Relaxed structures: amorphous SiO2/HfO2 with an oxide layer of 75% W and 25% Gd

Each slab has the added oxide between SiO2 below and HfO2 above. Learned potentials melted, quenched and relaxed it. DFT then relaxed only its middle, for up to 12 steps.

A slab (Gd2Hf24O117Si24W6), relaxed in r2SCAN:
173
Lattice="10.5 0 0 0 10.5 0 0 0 31" pbc="T T F"
O 2.996 5.014 5.388
O 5.246 6.572 5.729
O 5.366 3.873 5.789
Si 4.455 5.193 6.091
O 7.318 8.254 6.324
O 0.257 4.085 6.353
O 7.016 1.911 6.528
Si 1.819 4.564 6.456
O 10.146 8.079 6.678
Si 5.887 7.631 6.814
O 3.101 0.407 6.909
Si 5.922 2.995 7.049
O 2.465 3.141 6.977
O 1.563 6.036 7.119
O 4.772 8.794 7.067
Si 8.675 8.676 7.161
O 8.685 10.321 7.21
O 2.119 8.527 7.495
Si 8.118 1.306 7.562
Si 0.922 7.451 7.558
Si 3.418 9.474 7.642
Si 3.167 1.871 7.657
O 9.255 2.443 7.673
O 4.248 5.209 7.749
O 4.739 2.2 7.805
Si 10.026 3.853 7.806
O 6.521 4.073 8.14
O 9.201 5.213 8.207
O 6.17 6.789 8.187
O 8.483 7.932 8.587
Si 5.619 5.339 8.659
O 7.323 1.287 8.976
O 0.644 3.569 8.96
O 2.486 1.594 9.113
Si 9.276 6.598 9.105
O 0.328 7.123 9.052
O 3.622 9.763 9.245
Si 2.884 0.394 10.13
O 5.809 5.361 10.255
O 8.407 6.323 10.45
Si 1.013 3.627 10.495
Si 7.382 1.488 10.636
O 2.553 4.15 10.592
O 1.528 10.346 10.803
O 8.493 2.606 11.127
O 5.991 2.124 11.159
O 0.136 4.852 11.152
Si 7.059 5.873 11.187
O 3.804 0.967 11.31
O 0.872 2.299 11.392
O 7.597 0.108 11.525
Si 0.965 0.79 12.027
O 3.588 6.077 11.987
Si 3.033 4.514 12.085
O 6.338 7.087 12.063
Si 4.741 1.961 12.178
O 7.424 4.754 12.251
O 9.989 0.289 12.355
O 4.175 3.471 12.467
Si 8.29 3.412 12.571
Si 8.595 10.112 12.732
Si 0.231 5.009 12.779
O 8.736 8.476 12.775
O 1.784 4.62 13.12
W 4.791 6.921 13.077
O 1.941 0.658 13.271
O 9.666 3.915 13.305
O 10.431 6.506 13.306
O 7.483 2.52 13.591
O 4.102 8.458 13.629
O 4.886 1.344 13.676
Si 9.372 7.552 13.96
O 4.988 5.795 14.343
O 8.27 10.466 14.312
Gd 3.348 10.403 14.626
O 8.285 6.682 14.786
O 10.139 8.617 14.975
O 0.271 0.861 15.27
Gd 6.501 1.911 15.272
O 5.56 10.138 15.485
O 2.975 3.827 15.611
O 7.128 4.312 15.803
W 9.617 10.245 15.839
O 6.135 7.387 15.995
W 7.396 5.951 16.369
O 2.85 1.169 16.462
O 8.277 1.126 16.601
O 3.057 8.671 16.555
O 8.036 9.049 16.745
W 6.279 9.122 16.795
W 3.162 2.843 17.005
O 9.004 6.149 17.294
O 1.246 6.489 17.303
O 4.939 2.823 17.403
O 10.347 9.97 17.527
W 2.63 7.558 17.846
O 9.882 2.677 17.937
O 5.971 0.064 18.002
O 6.531 5.769 17.98
O 3.869 6.296 18.024
Si 8.541 1.814 18.055
O 2.089 3.532 18.393
O 5.7 8.205 18.355
O 7.277 2.614 18.63
Hf 10.283 6.551 18.715
O 1.197 8.206 19.094
O 8.863 0.733 19.305
O 3.945 1.141 19.532
Hf 0.515 3.046 19.525
Hf 5.447 6.522 19.527
O 9.216 8.096 19.469
O 3.589 8.349 19.482
O 9.884 4.81 19.636
Hf 10.483 9.87 19.62
O 1.052 1.107 19.714
Hf 5.506 2.61 19.694
Hf 5.165 9.817 19.725
O 4.732 4.529 19.792
O 7.174 6.071 20.516
O 6.291 0.769 20.585
O 1.857 6.142 20.578
O 6.267 8.415 20.698
Hf 2.677 1.089 21.077
Hf 8.07 1.313 21.12
O 1.83 3.092 21.093
O 7.017 3.148 21.097
Hf 3.17 4.627 21.09
Hf 8.42 4.619 21.087
Hf 8.11 7.926 21.117
Hf 2.531 8.007 21.143
O 1.428 9.692 21.192
O 9.537 2.805 21.418
O 9.136 9.877 21.443
O 4.219 6.463 21.523
O 3.997 9.878 21.544
O 4.243 2.749 21.57
O 9.389 6.392 21.658
O 2.973 1.124 23.196
O 8.225 1.124 23.185
O 2.975 4.603 23.194
O 8.225 4.601 23.186
O 2.987 8.113 23.191
O 8.238 8.113 23.181
O 0.255 1.115 23.392
O 5.503 1.114 23.391
O 0.255 4.608 23.392
O 5.504 4.608 23.39
O 0.265 8.111 23.382
O 5.513 8.112 23.379
Hf 4.386 2.862 23.682
Hf 9.638 2.86 23.675
Hf 4.399 6.361 23.673
Hf 9.651 6.359 23.668
Hf 4.398 9.862 23.675
Hf 9.651 9.861 23.667
Hf 1.728 1.112 24.782
Hf 6.981 1.113 24.774
Hf 1.73 4.607 24.781
Hf 6.981 4.608 24.774
Hf 1.736 8.11 24.775
Hf 6.988 8.111 24.767
O 3.032 6.36 25.145
O 8.283 6.36 25.137
O 3.032 9.863 25.147
O 8.283 9.864 25.136
O 0.581 2.86 25.205
O 3.024 2.863 25.163
O 5.833 2.862 25.203
O 8.275 2.862 25.154
O 0.591 6.364 25.199
O 5.843 6.365 25.195
O 0.591 9.858 25.198
O 5.844 9.859 25.197

A slab (Gd2Hf24O117Si24W6), relaxed in r2SCAN:
173
Lattice="10.5 0 0 0 10.5 0 0 0 31" pbc="T T F"
O 10.183 8.895 5.415
O 0.717 1.18 5.638
O 9.416 6.224 5.686
O 10.373 3.712 5.764
O 7.665 4.291 6.035
O 4.187 0.811 6.133
Si 0.645 10.102 6.11
O 5.076 3.48 6.178
Si 9.2 7.764 6.181
O 7.568 8.087 6.234
O 2.51 2.918 6.315
Si 9.216 4.729 6.34
O 2.205 9.547 6.266
Si 0.905 2.618 6.44
O 4.89 8.663 6.588
Si 3.995 2.358 6.707
O 5.842 6.102 6.745
Si 6.223 4.49 6.783
Si 3.746 9.859 6.806
Si 6.169 7.696 7.043
O 10.27 10.38 7.443
O 9.73 7.758 7.716
O 9.373 4.705 7.97
O 0.59 2.769 8.06
O 4.166 2.169 8.327
O 6.368 3.982 8.311
O 3.679 10.112 8.426
Si 9.988 9.17 8.457
O 6.127 0.39 8.608
O 6.428 7.874 8.667
Si 10.389 3.931 8.982
Si 4.596 0.791 9.089
O 0.977 9.071 9.077
O 8.571 9.499 9.134
Si 7.489 0.145 9.433
O 8.35 1.504 9.393
O 0.854 5.037 9.64
Si 6.332 4.346 9.868
O 7.105 5.742 10.019
Si 6.703 7.289 10.17
O 9.742 3.339 10.36
O 2.206 7.01 10.359
Si 1.556 8.491 10.431
O 4.837 4.373 10.457
O 4.419 0.999 10.687
Si 8.469 2.438 10.707
O 7.105 3.287 10.805
O 6.919 10.343 10.905
Si 1.523 5.662 10.964
O 5.331 7.398 11.04
O 7.868 7.865 11.169
O 2.661 9.361 11.203
O 0.186 8.493 11.327
O 2.53 4.582 11.572
Si 4.075 4.317 11.884
O 8.492 1.544 12.076
Si 4.448 1.272 12.305
O 0.669 6.16 12.276
Si 7.312 0.437 12.353
O 4.127 2.844 12.564
Si 5.16 7.071 12.633
Si 0.313 7.691 12.732
O 4.666 5.529 12.818
Si 7.911 8.101 12.789
Si 2.924 9.212 12.803
O 5.939 1.055 12.928
O 3.439 0.243 13.118
O 4.09 8.149 13.192
O 7.811 9.674 13.21
O 6.606 7.303 13.368
O 9.348 7.647 13.41
O 1.549 8.533 13.472
O 5.444 6.28 16.417
O 10.48 1.968 16.64
O 6.204 0.024 16.743
O 8.928 8.084 16.724
O 2.154 0.186 17.018
O 10.175 5.36 17.188
O 2.769 2.907 17.338
O 3.705 8.218 17.433
W 1.399 1.73 17.596
W 5.106 7.206 17.808
O 5.706 4.169 18.184
O 6.462 8.348 18.327
W 9.152 8.295 18.391
W 6.476 10.437 18.409
O 0.38 8.638 18.594
O 7.039 1.701 18.681
W 10.283 4.944 18.836
Gd 2.457 9.481 18.819
O 0.791 3.442 18.888
O 8.318 9.901 18.891
O 8.473 4.038 19.006
Gd 3.509 3.965 19.092
O 4.788 0.043 19.165
O 1.269 0.924 19.332
O 4.548 6.202 19.268
O 8.78 6.67 19.275
W 6.779 3.474 19.398
O 1.154 6.084 19.391
O 5.037 2.688 20.07
O 6.528 4.962 20.801
O 2.929 10.271 21.018
O 6.584 0.03 21.123
O 7.237 2.602 21.125
O 3.065 5.023 21.114
O 9.993 5.047 21.071
Hf 4.613 0.972 21.22
O 2.857 2.329 21.154
O 6.525 7.519 21.246
O 3.018 7.578 21.161
O 9.995 10.293 21.217
O 10.027 2.289 21.297
O 10.065 7.533 21.332
Hf 1.185 1.046 21.445
Hf 4.761 6.331 21.433
Hf 8.323 6.358 21.444
Hf 1.286 6.283 21.459
Hf 8.384 0.968 21.627
Hf 3.041 3.641 22.679
Hf 6.558 3.678 22.708
Hf 10.027 3.688 22.7
Hf 3.005 8.932 22.696
Hf 10.058 8.935 22.747
Hf 6.498 8.978 22.682
O 4.867 4.838 22.822
O 8.233 4.841 22.839
O 4.738 10.05 22.766
O 1.282 4.793 22.852
O 1.305 10.074 22.921
O 4.849 2.27 22.969
O 8.251 10.024 23.024
O 4.755 7.546 23.127
O 8.28 7.527 23.136
O 1.301 2.298 23.169
O 8.305 2.258 23.244
O 1.335 7.541 23.159
O 3.046 3.433 24.812
O 6.545 3.43 24.813
O 10.051 3.435 24.814
O 3.044 8.682 24.811
O 6.548 8.679 24.809
O 10.056 8.684 24.812
O 3.047 0.905 25.012
O 6.545 0.902 25.006
O 10.048 0.905 25.011
O 3.042 6.155 25.009
O 6.544 6.152 25.006
O 10.046 6.155 25.006
Hf 1.297 2.02 25.299
Hf 4.795 2.018 25.297
Hf 8.295 2.017 25.298
Hf 1.294 7.272 25.295
Hf 4.793 7.267 25.291
Hf 8.294 7.267 25.293
Hf 3.042 4.682 26.398
Hf 6.542 4.681 26.397
Hf 10.045 4.684 26.398
Hf 3.046 9.931 26.398
Hf 6.545 9.929 26.395
Hf 10.048 9.933 26.4
O 1.297 0.581 26.828
O 4.797 0.575 26.823
O 8.294 0.577 26.823
O 1.295 3.39 26.771
O 4.793 3.385 26.771
O 8.291 3.386 26.769
O 1.291 5.832 26.824
O 4.794 5.827 26.819
O 8.293 5.828 26.82
O 1.295 8.638 26.771
O 4.797 8.634 26.764
O 8.296 8.636 26.765

A slab (Gd2Hf24O117Si24W6), relaxed in r2SCAN:
173
Lattice="10.5 0 0 0 10.5 0 0 0 31" pbc="T T F"
O 1.71 0.561 5.494
O 2.025 3.406 5.621
O 8.828 3.955 5.932
O 2.77 6.049 5.883
O 9.518 6.581 5.873
O 4.935 7.755 5.996
O 2.35 8.626 6.001
O 10.242 9.147 5.967
Si 1.447 2 6.214
O 10.325 1.927 6.337
Si 1.227 9.735 6.337
O 7.623 1.511 6.442
Si 3.375 7.465 6.452
O 7.717 8.217 6.548
Si 2.111 4.739 6.597
Si 8.882 2.516 6.709
Si 9.522 5.212 6.716
Si 9.323 7.994 6.655
Si 6.15 8.318 6.968
O 0.576 4.932 7.096
O 5.924 9.937 7.06
Si 6.875 0.625 7.608
O 2.175 1.933 7.672
O 3.033 4.495 7.893
O 1.116 10.161 7.926
O 8.635 5.38 8.083
O 3.365 7.484 8.077
O 9.944 7.774 8.162
O 8.842 2.826 8.307
O 5.944 7.46 8.348
O 8.086 10.448 8.453
O 5.98 1.523 8.6
Si 1.67 0.915 8.824
Si 8.258 4.146 9.059
Si 4.543 7.228 9.166
O 6.67 3.954 9.282
Si 3.391 4.422 9.457
Si 5.806 2.657 9.734
Si 10.302 8.022 9.711
O 2.805 0.315 9.79
O 0.769 1.867 9.821
O 4.279 3.114 9.776
O 4.249 5.759 9.806
Si 8.508 10.296 9.994
O 9.93 9.565 10.067
O 1.324 7.847 10.29
O 2.056 4.179 10.36
O 4.62 8.287 10.355
O 8.887 4.274 10.516
O 9.395 7.062 10.668
O 8.607 1.203 10.795
O 7.396 9.389 10.76
Si 1.354 2.857 11.012
O 6.233 2.124 11.219
Si 2.72 0.398 11.421
O 2.403 1.924 11.844
Si 1.616 8.258 11.872
Si 4.431 8.713 11.895
O 4.131 10.311 11.918
Si 7.576 1.625 11.983
O 0.226 3.361 12.046
O 1.557 9.887 11.969
Si 9.27 4.042 12.053
Si 9.456 7.048 12.3
O 3.116 7.867 12.382
Si 7.257 9.198 12.374
O 0.445 7.546 12.743
O 5.817 8.54 12.71
O 8.237 2.934 12.769
O 9.201 5.498 12.782
O 7.37 0.275 12.908
O 8.372 8.122 12.855
O 1.782 4.622 14.406
O 4.418 0.155 14.509
O 6.273 2.224 15.243
O 8.702 9.151 15.33
O 9.918 3.687 15.536
O 6.698 4.917 15.727
W 4.91 1.163 15.778
O 3.368 2.297 15.844
Hf 7.981 3.282 15.857
W 0.949 4.698 15.891
O 0.009 6.226 15.99
O 8.633 1.341 16.382
O 3.398 8.635 16.471
O 6.236 10.284 16.458
W 8.043 10.156 16.569
O 2.369 5.918 16.853
O 5.012 6.661 17.334
O 1.557 3.532 17.353
W 6.282 5.352 17.468
O 4.293 0.942 17.628
W 2.693 1.987 17.636
W 3.134 7.377 17.603
O 1.513 0.745 17.663
O 7.733 3.716 17.674
O 7.8 6.348 17.828
Gd 9.803 7.196 17.844
O 5.026 4.04 17.957
O 8.555 9.26 18.073
O 1.473 8.099 18.282
O 2.974 2.536 19.433
O 3.735 7.669 19.415
O 10.315 5.453 19.601
O 6.355 5.345 19.674
O 10.27 2.753 19.759
Gd 8.358 3.903 19.849
O 6.463 2.728 19.876
O 3.049 5.093 19.896
O 6.607 8.029 19.901
O 9.941 8.036 19.913
O 6.552 10.495 19.909
O 10.082 10.49 19.926
Hf 4.857 3.911 20.043
Hf 1.213 9.27 20.035
O 3.082 10.207 19.956
Hf 1.302 3.996 20.136
Hf 4.946 9.193 20.254
Hf 8.263 9.242 20.27
Hf 10.115 1.421 21.341
Hf 3.189 6.531 21.331
Hf 6.615 6.591 21.34
O 1.517 7.698 21.266
Hf 3.052 1.216 21.386
Hf 6.569 1.41 21.359
Hf 10.062 6.582 21.355
O 8.367 2.41 21.527
O 1.471 2.507 21.546
O 4.639 2.45 21.485
O 8.372 5.281 21.695
O 4.813 7.749 21.671
O 8.318 7.751 21.683
O 1.25 5.199 21.797
O 4.886 5.184 21.767
O 1.314 10.447 21.808
O 4.836 10.453 21.846
O 8.306 10.468 21.846
O 10.079 6.356 23.449
O 3.08 1.106 23.458
O 6.58 1.113 23.464
O 10.074 1.11 23.452
O 3.089 6.354 23.454
O 6.595 6.361 23.458
O 3.087 9.079 23.646
O 10.082 9.082 23.643
O 3.085 3.827 23.654
O 6.584 3.834 23.661
O 10.084 3.828 23.65
O 6.585 9.083 23.653
Hf 1.334 4.941 23.936
Hf 4.835 4.946 23.943
Hf 8.337 4.949 23.94
Hf 1.333 10.194 23.931
Hf 4.835 10.198 23.944
Hf 8.333 10.202 23.938
Hf 3.081 2.356 25.046
Hf 10.081 2.357 25.042
Hf 3.087 7.608 25.036
Hf 6.59 7.611 25.042
Hf 10.085 7.61 25.032
Hf 6.582 2.363 25.05
O 1.325 1.06 25.407
O 4.828 1.063 25.42
O 8.333 1.068 25.416
O 1.335 6.313 25.402
O 4.84 6.314 25.413
O 8.345 6.317 25.415
O 1.332 3.504 25.47
O 4.829 3.507 25.474
O 8.334 3.511 25.471
O 1.336 8.755 25.457
O 4.835 8.755 25.466
O 8.338 8.761 25.464

A slab (Gd2Hf24O117Si24W6), relaxed in r2SCAN:
173
Lattice="10.5 0 0 0 10.5 0 0 0 31" pbc="T T F"
O 8.546 9.016 5.463
O 9.991 1.163 5.66
O 8.214 6.169 5.693
O 1.482 3.083 6.088
O 9.409 3.753 6.105
Si 7.879 7.685 6.226
Si 9.007 10.452 6.214
O 6.736 4.058 6.289
O 7.59 0.715 6.431
Si 10.462 2.546 6.449
O 2.165 5.665 6.372
O 6.249 7.796 6.382
Si 8.198 4.75 6.535
O 4.088 3.887 6.709
O 3.49 7.952 6.675
Si 2.477 4.132 6.856
O 5.176 10.099 6.898
Si 4.969 8.501 7.12
Si 5.566 3.624 7.337
Si 2.273 7.023 7.27
O 0.841 7.789 7.319
Si 6.334 0.602 7.45
O 9.816 9.944 7.539
O 5.664 2.043 7.65
O 8.616 7.689 7.664
O 10.492 2.224 8.032
Si 10.016 8.405 8.04
O 8.33 4.993 8.152
O 2.137 4.033 8.441
O 5.89 4.426 8.736
O 4.992 8.235 8.708
O 6.987 0.029 8.815
O 2.608 6.528 8.795
Si 7.31 4.896 9.416
Si 0.128 1.692 9.541
Si 1.966 5.205 9.552
O 10.264 8.25 9.616
O 1.431 0.745 9.755
O 9.289 0.88 9.792
O 0.358 5.328 9.933
O 6.949 6.275 10.136
Si 7.866 0.266 10.161
Si 4.466 8.828 10.167
O 8.285 3.971 10.317
O 2.819 8.961 10.272
O 4.873 10.391 10.551
O 0.137 2.89 10.672
Si 9.841 4.307 10.723
O 2.768 4.8 10.88
O 8.283 9.358 10.874
Si 1.898 10.171 10.903
Si 9.773 8.73 11.082
O 7.164 1.275 11.19
O 5.104 7.779 11.262
O 4.235 2.598 11.35
Si 6.05 6.466 11.485
O 0.523 9.649 11.608
Si 4.353 0.986 11.705
O 5.175 5.125 11.766
Si 3.888 4.126 11.854
O 2.828 0.452 11.998
O 9.514 4.942 12.207
O 9.634 7.548 12.165
O 7.21 6.547 12.625
Si 6.968 1.309 12.82
Si 8.812 6.357 12.865
O 5.381 0.884 12.957
O 8.015 0.144 13.36
O 7.369 2.71 13.449
O 3.319 4.139 13.373
Gd 9.109 3.663 14.268
O 9.096 5.987 14.387
O 2.147 2.12 14.49
O 9.92 1.67 14.745
Si 2.407 3.767 14.673
O 0.916 4.394 14.668
O 8.11 8.425 15.037
O 0.002 9.789 14.967
W 8.602 10.056 15.056
W 0.996 0.962 15.346
O 2.494 10.123 15.414
O 6.778 0.359 15.531
O 1.901 7.241 15.522
O 3.139 3.999 16.101
Gd 0.084 5.983 16.119
O 9.07 4.095 16.482
W 2.403 8.646 16.475
O 8.753 0.012 16.89
O 0.971 1.417 17.001
O 4.047 8.384 17.102
W 6.87 0.548 17.364
O 7.149 2.409 17.367
O 9.108 7.152 17.416
O 6.894 5.371 17.604
O 5.111 0.442 17.736
O 1.14 8.897 17.716
O 6.808 9.089 17.793
O 1.222 5.313 17.86
W 7.962 4.082 17.986
Hf 2.97 4.202 18.1
W 8.113 7.913 18.658
Hf 4.875 8.948 19.025
O 9.287 4.69 19.121
O 1.68 3.281 19.3
O 4.395 3.306 19.3
O 6.211 7.409 19.262
O 9.192 9.224 19.337
O 7.23 0.592 19.36
O 3 8.398 19.445
O 3.033 5.543 19.603
O 2.012 0.429 19.738
O 7.09 3.514 19.67
Hf 0.786 5.235 19.898
Hf 0.973 9.115 19.882
Hf 5.788 1.962 20.082
O 8.346 6.889 20.116
O 4.83 0.117 20.177
O 9.212 1.937 20.224
O 0.858 7.172 20.33
Hf 0.67 1.907 20.361
Hf 8.431 0.136 21.062
Hf 3.124 7.149 21.142
O 4.823 8.21 21.083
O 10.418 10.442 21.06
Hf 8.467 3.659 21.24
O 10.453 3.868 21.166
Hf 3.701 4.084 21.283
Hf 6.544 7.069 21.263
Hf 3.274 0.372 21.362
O 4.783 5.671 21.501
O 4.516 2.17 21.583
O 7.253 1.888 21.725
O 2.18 9.04 21.728
O 7.353 8.965 21.696
O 2.001 1.949 21.823
O 2.089 5.311 21.762
O 7.367 5.284 21.82
O 3.313 0.178 23.404
O 8.565 0.18 23.413
O 3.311 3.682 23.406
O 8.562 3.683 23.413
O 3.313 7.18 23.404
O 8.564 7.179 23.412
O 0.785 0.185 23.604
O 6.037 0.187 23.604
O 0.783 3.685 23.601
O 6.036 3.686 23.604
O 0.786 7.184 23.603
O 6.038 7.186 23.606
Hf 1.899 1.936 23.889
Hf 7.151 1.936 23.896
Hf 1.9 5.435 23.889
Hf 7.152 5.436 23.898
Hf 1.901 8.935 23.89
Hf 7.153 8.936 23.897
Hf 4.564 0.184 24.989
Hf 9.817 0.184 24.996
Hf 4.564 3.684 24.99
Hf 9.817 3.684 24.995
Hf 4.564 7.185 24.991
Hf 9.816 7.184 24.995
O 0.462 1.936 25.417
O 3.269 1.933 25.36
O 5.71 1.935 25.417
O 8.521 1.936 25.369
O 0.464 5.434 25.416
O 3.271 5.436 25.361
O 5.711 5.434 25.418
O 8.522 5.436 25.371
O 0.463 8.936 25.416
O 3.271 8.932 25.362
O 5.711 8.937 25.417
O 8.523 8.932 25.37

A slab (Gd2Hf24O117Si24W6), relaxed in r2SCAN:
173
Lattice="10.5 0 0 0 10.5 0 0 0 31" pbc="T T F"
O 1.194 2.421 5.454
O 9.444 0.815 5.814
O 1.853 4.984 5.837
O 3.773 2.955 5.879
O 1.628 7.661 5.932
O 5.391 8.342 6.088
O 7.312 9.922 6.113
O 5.031 0.62 6.228
Si 2.246 3.444 6.172
O 3.962 6.274 6.158
O 1.341 10.381 6.233
Si 0.433 1.247 6.276
O 9.752 8.802 6.402
Si 2.404 6.354 6.527
O 6.418 5.698 6.659
Si 0.856 8.887 6.67
Si 5.823 9.786 6.702
Si 8.786 10.09 6.665
Si 4.861 2.137 6.786
O 6.269 3.005 6.798
Si 5.295 6.881 6.802
Si 6.443 4.4 7.651
O 0.125 1.775 7.779
O 2.088 3.343 7.771
O 2.34 6.485 8.156
O 4.353 1.982 8.338
O 1.108 8.76 8.268
O 5.719 9.681 8.33
O 8.699 10.322 8.281
O 5.27 7.155 8.404
O 5.158 4.375 8.647
O 7.704 4.504 8.682
Si 0.986 2.712 8.759
Si 1.553 7.498 9.169
Si 5.941 8.342 9.259
O 0.121 3.906 9.407
Si 4.56 3.092 9.505
O 0.322 6.601 9.669
O 7.537 8.496 9.672
Si 8.311 9.939 9.767
O 1.168 1.638 9.992
O 3.218 3.571 10.267
Si 7.785 4.682 10.318
O 7.283 0.533 10.382
Si 0.153 5.181 10.413
O 2.348 8.104 10.433
O 9.73 10.064 10.539
O 5.466 2.416 10.689
O 5.272 7.954 10.694
O 7.878 3.153 10.818
O 6.514 5.538 10.859
Si 0.349 0.669 11.002
O 9.133 5.316 10.957
Si 6.937 1.902 11.152
O 1.367 4.938 11.484
O 3.951 5.729 11.543
Si 5.365 6.521 11.489
Si 2.926 4.472 11.602
O 1.471 10.306 11.734
Si 1.929 8.743 11.887
O 9.992 1.621 12.055
O 0.815 7.878 12.604
O 7.292 1.617 12.732
O 3.281 8.943 12.771
O 3.172 3.603 12.941
O 5.775 6.927 12.993
O 3.972 1.086 13.222
O 7.981 8.419 13.3
W 8.975 1.447 13.633
O 5.61 9.572 13.642
Si 4.066 10.027 13.64
Si 6.474 8.209 13.69
Si 3.61 2.472 14.028
O 9.893 0.011 14.155
Gd 9.94 8.159 14.218
O 9.6 2.824 14.52
O 4.966 2.97 14.841
O 2.483 2.156 15.125
O 7.712 0.981 15.234
O 3.492 9.966 15.204
O 6.39 7.765 15.321
O 8.878 6.366 15.542
O 1.289 7.929 15.543
O 3.764 6.473 15.608
O 1.22 5.037 15.737
O 6.508 4.841 15.881
W 2.138 6.514 16.215
W 7.262 6.451 16.219
Gd 0.867 2.905 16.281
O 9.03 9.008 16.26
W 8.549 0.164 16.644
W 5.506 3.298 16.653
W 3.843 10.441 16.947
O 4.828 1.469 17.028
O 9.964 1.165 17.051
O 4.285 4.167 17.449
O 4.893 9.202 17.463
O 6.86 3.119 17.859
O 2.135 6.752 18.035
O 7.22 6.791 17.955
O 7.398 10.498 17.995
O 2.467 10.428 18.132
O 1.794 3.24 18.154
O 8.486 1.614 19.807
O 0.414 5.107 19.826
O 8.271 5.07 19.821
O 0.465 8.615 19.786
O 5.947 1.529 19.892
O 5.821 5.029 19.861
O 8.307 8.532 19.859
O 5.867 8.632 19.908
Hf 7.233 3.291 20.013
Hf 1.746 3.526 20.024
Hf 1.577 6.826 19.95
O 0.921 1.521 20.085
Hf 7.101 6.82 20.09
Hf 1.758 10.148 20.127
Hf 7.267 10.331 20.068
O 2.904 8.248 20.507
O 2.866 5.415 20.567
O 3.518 3.061 20.922
O 3.475 0.067 21.071
Hf 4.595 4.906 21.342
Hf 4.73 1.575 21.41
Hf 9.8 1.603 21.358
Hf 9.618 5.073 21.385
Hf 9.652 8.547 21.383
Hf 4.61 8.722 21.368
O 8.586 3.304 21.591
O 8.445 6.805 21.646
O 8.64 10.355 21.58
O 5.92 3.315 21.845
O 0.586 3.384 21.839
O 5.567 6.815 21.754
O 0.532 6.851 21.813
O 0.646 10.21 21.861
O 5.921 10.32 21.87
O 4.674 1.572 23.498
O 9.924 1.573 23.496
O 4.672 5.075 23.496
O 9.922 5.075 23.495
O 4.672 8.573 23.495
O 9.923 8.576 23.494
O 1.952 1.566 23.692
O 7.201 1.568 23.693
O 1.951 5.065 23.692
O 7.201 5.066 23.694
O 1.951 8.566 23.692
O 7.201 8.566 23.691
Hf 0.838 3.316 23.98
Hf 6.088 3.318 23.981
Hf 0.839 6.817 23.978
Hf 6.088 6.816 23.98
Hf 0.838 10.317 23.981
Hf 6.088 10.316 23.98
Hf 3.424 1.565 25.082
Hf 8.675 1.567 25.082
Hf 3.423 5.066 25.081
Hf 8.675 5.066 25.08
Hf 3.424 8.565 25.08
Hf 8.674 8.566 25.081
O 2.278 3.315 25.506
O 4.719 3.32 25.453
O 7.529 3.316 25.509
O 9.97 3.322 25.45
O 2.279 6.815 25.504
O 4.719 6.821 25.453
O 7.53 6.816 25.506
O 9.97 6.821 25.451
O 2.279 10.315 25.506
O 4.72 10.318 25.452
O 7.529 10.316 25.505
O 9.97 10.321 25.454
